Relaxed point defects in Mg5Zn2As2Te4 (P-3m1)

Each is one defect in a periodic cell, named by the atoms that it adds and removes. Nearby atoms may have rearranged, and its site needn't be the most stable one. Unless it was free, the lattice is the bulk crystal's, which may come from another functional.

One Te vacancy (As14Mg35Te27Zn14), relaxed in r2SCAN+rVV10:
90
Lattice="-8.2589 -7.1524 0 10.3236 -3.5762 0 0 0 20.3596" pbc="T T T"
Zn -6.184 -5.941 0.803
Zn 6.215 -5.93 0.795
Zn 0.073 -9.566 0.906
Zn 2.07 -5.951 0.873
Zn -2.051 -5.93 0.852
Zn 0.005 -2.313 0.938
Zn 4.121 -2.296 0.882
As -2.01 -8.324 1.709
As -4.141 -4.753 1.734
As 8.226 -4.774 1.702
As 0.004 -4.74 1.742
As 4.14 -4.705 1.691
As 2.111 -8.334 1.769
As 2.07 -1.114 1.819
Mg 4.157 -7.029 3.149
Mg -4.016 -7.159 3.197
Mg 0.007 -7.132 3.29
Mg 2.067 -3.597 3.28
Mg 6.256 -3.61 3.269
Mg -2.05 -3.469 3.288
Mg -7.471 -6.599 3.857
Te 0.047 -9.571 5.015
Te 2.084 -6.02 5.02
Te 6.142 -6.024 5.032
Te -2.103 -5.937 5.006
Te 4.137 -2.363 4.992
Te 0.06 -2.327 5.021
Mg 4.057 -7.97 6.225
Mg -0.031 -7.195 6.725
Mg -2.051 -3.564 6.734
Mg 2.073 -3.634 6.743
Mg -4.07 -7.237 6.768
Mg 10.219 -3.66 6.845
Mg 6.15 -3.632 6.758
Te -4.197 -4.814 8.34
Te 2.071 -8.38 8.399
Te 2.055 -1.192 8.419
Te -2.06 -8.377 8.479
Te -0.019 -4.798 8.453
Te 4.104 -4.78 8.476
Te 8.202 -4.814 8.505
Mg 4.117 -7.156 10.079
Mg -0.015 -7.156 10.186
Mg -4.153 -7.142 10.166
Mg -2.072 -3.613 10.184
Mg 2.094 -3.59 10.168
Mg 6.097 -3.593 10.199
Mg 10.306 -3.575 10.189
Te -0.022 -9.544 11.895
Te -6.213 -5.952 11.88
Te -2.089 -5.965 11.896
Te 2.053 -5.974 11.89
Te 6.17 -5.987 11.889
Te -0.006 -2.392 11.887
Te 4.103 -2.356 11.937
Mg -0.001 -7.156 13.628
Mg 4.112 -7.153 13.609
Mg -4.159 -7.14 13.635
Mg -2.078 -3.574 13.624
Mg 2.04 -3.576 13.627
Mg 6.175 -3.58 13.625
Mg 10.313 -3.576 13.62
Te 2.053 -8.343 15.347
Te -4.142 -4.768 15.339
Te 4.107 -4.754 15.348
Te 8.248 -4.766 15.348
Te -2.07 -8.34 15.36
Te -0.013 -4.764 15.359
Te 2.043 -1.185 15.356
Mg -4.135 -7.15 17.08
Mg -0.003 -7.156 17.095
Mg 4.112 -7.135 17.06
Mg -2.078 -3.576 17.083
Mg 6.186 -3.566 17.083
Mg 10.302 -3.578 17.089
Mg 2.04 -3.55 17.099
As -6.2 -5.95 18.617
As 6.153 -5.97 18.593
As 0.012 -9.533 18.682
As 2.05 -5.955 18.665
As -2.07 -5.935 18.656
As 0.007 -2.356 18.701
As 4.114 -2.349 18.676
Zn -2.048 -8.331 19.519
Zn 2.081 -8.338 19.529
Zn -4.147 -4.76 19.52
Zn 8.215 -4.787 19.515
Zn -0.001 -4.738 19.545
Zn 4.118 -4.748 19.503
Zn 2.055 -1.148 19.562
